Relaxed crystal structures

LaAuSe (Pnma), relaxed in r2SCAN+rVV10:
{"group": "Pnma", "cell": {"a": 7.902, "b": 4.395, "c": 8.957}, "sites": [["La", "4c", 0.2048, 0.25, 0.1536], ["Au", "4c", 0.1011, 0.25, 0.4815], ["Se", "4c", 0.0742, 0.25, 0.8294]]}

LaAuSe (P63/mmc), relaxed in r2SCAN+rVV10:
{"group": "P6_3/mmc", "cell": {"a": 5.306, "c": 6.018}, "sites": [["La", "2c", "1/3", "2/3", 0.25], ["Au", "2a", 0, 0, 0], ["Se", "2d", "1/3", "2/3", 0.75]]}

LaRhSe (P63/mmc), relaxed in r2SCAN+rVV10:
{"group": "P6_3/mmc", "cell": {"a": 4.325, "c": 7.882}, "sites": [["La", "2a", 0, 0, 0], ["Rh", "2c", "1/3", "2/3", 0.25], ["Se", "2d", "1/3", "2/3", 0.75]]}

LaAsSe (Pnma), relaxed in r2SCAN+rVV10:
{"group": "Pnma", "cell": {"a": 18.118, "b": 4.04, "c": 4.176}, "sites": [["La", "4c", 0.1413, 0.25, 0.7262], ["As", "4c", 0.0032, 0.25, 0.1909], ["Se", "4c", 0.3141, 0.25, 0.7289]]}

LaAsSe (C2/m), relaxed in r2SCAN+rVV10:
{"group": "I2/m", "cell": {"a": 5.879, "b": 5.848, "c": 17.958, "beta": 90.71}, "sites": [["La", "4i", 0.756, 0, 0.112], ["La", "4i", 0.2428, 0, 0.3957], ["As", "8j", 0.4585, 0.2142, 0.2524], ["Se", "4i", 0.2521, 0, 0.0619], ["Se", "4i", 0.7471, 0, 0.4321]]}

LaSbSe (C2/m), relaxed in r2SCAN+rVV10:
{"group": "I2/m", "cell": {"a": 9.25, "b": 6.02, "c": 11.008, "beta": 146.87}, "sites": [["La", "4i", 0.05, 0, 0.2526], ["Sb", "4h", 0, 0.2585, 0.5], ["Se", "4i", 0.3783, 0, 0.2489]]}

LaSbSe (Pnma), relaxed in r2SCAN+rVV10:
{"group": "Pnma", "cell": {"a": 7.715, "b": 4.193, "c": 10.62}, "sites": [["La", "4c", 0.199, 0.25, 0.1578], ["Sb", "4c", 0.1093, 0.25, 0.4563], ["Se", "4c", 0.0888, 0.25, 0.8343]]}

ScSiSe (P-3m1), relaxed in r2SCAN+rVV10:
{"group": "P-3m1", "cell": {"a": 3.827, "c": 10.532}, "sites": [["Sc", "2c", 0, 0, 0.2229], ["Si", "2d", "1/3", "2/3", 0.0383], ["Se", "2d", "1/3", "2/3", 0.6483]]}

AlSiSe (R-3m), relaxed in r2SCAN+rVV10:
{"group": "R-3m", "cell": {"a": 3.802, "c": 33.661}, "sites": [["Al", "6c", 0, 0, 0.2492], ["Si", "6c", 0, 0, 0.3213], ["Se", "6c", 0, 0, 0.1169]]}

AlGeSe (P-3m1), relaxed in r2SCAN+rVV10:
{"group": "P-3m1", "cell": {"a": 3.841, "c": 11.345}, "sites": [["Al", "2d", "1/3", "2/3", 0.2564], ["Ge", "2d", "1/3", "2/3", 0.0404], ["Se", "2d", "1/3", "2/3", 0.6478]]}

AlGeSe (P63mc), relaxed in r2SCAN+rVV10:
{"group": "P6_3mc", "cell": {"a": 3.842, "c": 22.64}, "sites": [["Al", "2b", "1/3", "2/3", 0.1218], ["Al", "2a", 0, 0, 0.3788], ["Ge", "2b", "1/3", "2/3", 0.2301], ["Ge", "2a", 0, 0, 0.2705], ["Se", "2a", 0, 0, 0.0738], ["Se", "2b", "1/3", "2/3", 0.4267]]}

AlGeSe (P2/m), relaxed in r2SCAN+rVV10:
{"group": "P2/m", "cell": {"a": 6.377, "b": 3.847, "c": 12.211, "beta": 99.29}, "sites": [["Al", "2m", 0.5946, 0, 0.2695], ["Al", "2n", 0.0623, 0.5, 0.2655], ["Ge", "2m", 0.6542, 0, 0.0734], ["Ge", "2n", 0.889, 0.5, 0.0716], ["Se", "2n", 0.7702, 0.5, 0.3726], ["Se", "2m", 0.2674, 0, 0.3468]]}
